Relaxed surfaces of Y4Ga2O9 (P21/c)

Miller indices refer to the conventional cell with roughly a = 7.4 Å, b = 10.8 Å, c = 10.6 Å, beta = 90.5°. A slab's termination, or an adsorbate's site, needn't be the most stable one. Unless it was free, the lattice is the bulk crystal's, which may come from another functional.

A (010) slab (8 Ga, 36 O and 16 Y atoms), relaxed in r2SCAN with the first 24 atoms held:
60
Lattice="7.3937 0 0 -0.0353 10.5229 0 0 0 27.6625" pbc="T T F"
O 4.549 5.229 11.893
O 2.854 0.064 12.241
Ga 4.445 7.009 12.215
Ga 1.09 7.063 12.183
O 2.78 7.81 12.229
O 6.356 10.431 12.329
Y 0.894 1.239 12.465
Y 4.63 1.34 12.767
O 2.499 2.806 12.984
O 6.736 2.817 13.053
O 0.622 7.706 13.796
O 4.86 7.717 13.866
Y 2.728 9.183 14.083
Y 6.464 9.284 14.385
O 1.002 0.092 14.521
O 4.578 2.713 14.621
Ga 2.913 3.514 14.634
O 4.505 10.459 14.609
Ga 6.269 3.46 14.667
O 2.81 5.294 14.957
O 6.407 5.125 15.36
Y 0.92 6.35 15.661
Y 4.602 6.501 15.798
O 2.504 7.918 16.003
O 6.432 2.504 9.029
O 2.779 2.603 9.077
Ga 0.92 1.938 9.28
Ga 4.592 1.88 9.342
O 4.547 0.071 9.583
O 0.986 0.202 9.863
Y 6.413 9.481 10.351
Y 2.777 9.316 10.488
O 4.839 8.056 10.722
O 0.72 8.178 10.722
O 0.866 2.806 10.896
O 4.64 2.704 11.031
Y 2.731 3.982 11.163
Y 6.467 4.038 11.198
O 0.912 5.34 11.646
O 6.773 2.491 16.193
O 2.416 2.639 16.222
O 6.714 7.785 16.15
Y 0.967 0.977 16.46
Y 4.623 1.225 16.546
O 6.434 10.404 17.008
O 2.796 0.021 17.289
O 4.474 5.343 17.608
O 4.581 8.051 17.608
Ga 2.87 8.757 17.645
O 0.966 5.203 17.65
Ga 6.31 8.71 17.715
Y 6.279 4.126 17.833
O 4.658 2.677 18.147
Y 2.907 3.98 18.129
O 2.428 7.889 19.16
O 6.67 7.944 19.3
Y 4.555 6.615 19.429
Y 0.875 6.373 19.549
O 6.324 5.241 19.682
O 2.814 5.235 19.876

A (100) slab (16 Ga, 72 O and 32 Y atoms), relaxed in r2SCAN:
120
Lattice="10.523 0 0 0 10.8069 0 0 0 28.544" pbc="T T F"
O 2.867 6.422 7.51
O 8.128 9.789 7.51
O 0.146 6.446 7.881
O 5.407 9.764 7.881
O 7.694 6.03 7.955
Y 1.502 8.124 7.975
Y 6.764 8.087 7.975
O 2.432 10.18 7.955
Y 6.698 0.651 8.074
Y 1.436 4.752 8.074
Ga 1.543 0.862 8.294
O 2.223 2.532 8.271
O 7.484 2.872 8.271
Ga 6.804 4.541 8.294
O 10.316 0.688 8.647
O 5.055 4.715 8.647
Ga 3.812 6.354 9.12
Ga 9.073 9.856 9.12
O 5.211 7.492 9.548
O 10.473 8.718 9.548
O 5.118 1.116 9.623
O 10.379 4.288 9.623
Y 9.332 6.479 9.611
Y 4.071 9.732 9.611
Y 9.297 2.339 9.738
Y 4.036 3.064 9.738
O 2.631 7.897 9.82
O 7.893 8.313 9.82
O 7.949 0.388 9.866
O 2.687 5.015 9.866
O 7.589 5.752 11.035
O 2.327 10.458 11.035
O 2.696 2.727 11.389
O 7.958 2.676 11.389
Y 6.423 7.719 11.448
Y 1.162 8.491 11.448
Y 6.444 0.959 11.516
Y 1.182 4.444 11.516
O 0.063 1.999 11.606
O 5.324 3.404 11.606
O 0.052 6.488 11.588
O 5.314 9.722 11.588
Ga 1.695 1.21 11.705
Ga 6.956 4.193 11.705
O 8.048 0.442 13.068
O 2.787 4.961 13.068
O 7.935 8.001 13.119
O 2.673 8.209 13.119
Y 9.179 6.08 13.346
O 5.328 6.947 13.336
O 0.067 9.264 13.336
Y 3.918 10.131 13.346
O 2.467 1.103 13.379
Y 9.213 2.403 13.4
Y 3.952 3.001 13.4
O 7.729 4.3 13.379
O 5.277 1.177 13.47
O 0.016 4.227 13.47
Ga 3.558 6.585 13.481
Ga 8.819 9.625 13.481
Ga 1.679 1.181 15.063
Ga 6.94 4.222 15.063
O 10.482 6.58 15.074
Y 6.546 7.806 15.144
Y 1.285 8.404 15.144
O 5.221 9.63 15.074
Y 6.58 0.676 15.198
O 10.431 1.543 15.208
O 5.17 3.86 15.208
Y 1.319 4.727 15.198
O 2.77 6.507 15.165
O 8.031 9.704 15.165
O 7.825 2.598 15.425
O 2.564 2.805 15.425
O 7.712 5.846 15.476
O 2.45 10.365 15.476
Ga 3.542 6.614 16.839
Ga 8.804 9.597 16.839
O 5.174 7.403 16.938
O 10.435 8.808 16.938
O 5.185 1.085 16.956
O 10.446 4.319 16.956
Y 9.316 6.363 17.028
Y 4.054 9.848 17.028
Y 9.337 2.315 17.096
Y 4.075 3.088 17.096
O 2.54 8.131 17.155
O 7.802 8.08 17.155
O 8.171 0.348 17.509
O 2.909 5.055 17.509
O 2.606 2.494 18.724
O 7.867 2.91 18.724
O 7.811 5.791 18.678
O 2.549 10.419 18.678
Y 6.463 7.743 18.807
Y 1.201 8.467 18.807
Y 6.428 1.075 18.933
Y 1.166 4.328 18.933
O 0.119 6.519 18.921
O 5.38 9.691 18.921
O 0.025 2.089 18.996
O 5.287 3.315 18.996
Ga 1.425 0.951 19.424
Ga 6.687 4.452 19.424
O 5.443 6.092 19.897
O 0.182 10.118 19.897
Ga 3.694 6.265 20.25
O 3.014 7.935 20.273
O 8.275 8.275 20.273
Ga 8.955 9.945 20.25
Y 9.062 6.054 20.47
Y 3.8 10.156 20.47
O 8.066 0.627 20.589
Y 3.734 2.72 20.569
Y 8.996 2.683 20.569
O 2.805 4.777 20.589
O 5.091 1.043 20.663
O 10.353 4.36 20.663
O 2.37 1.018 21.034
O 7.631 4.385 21.034
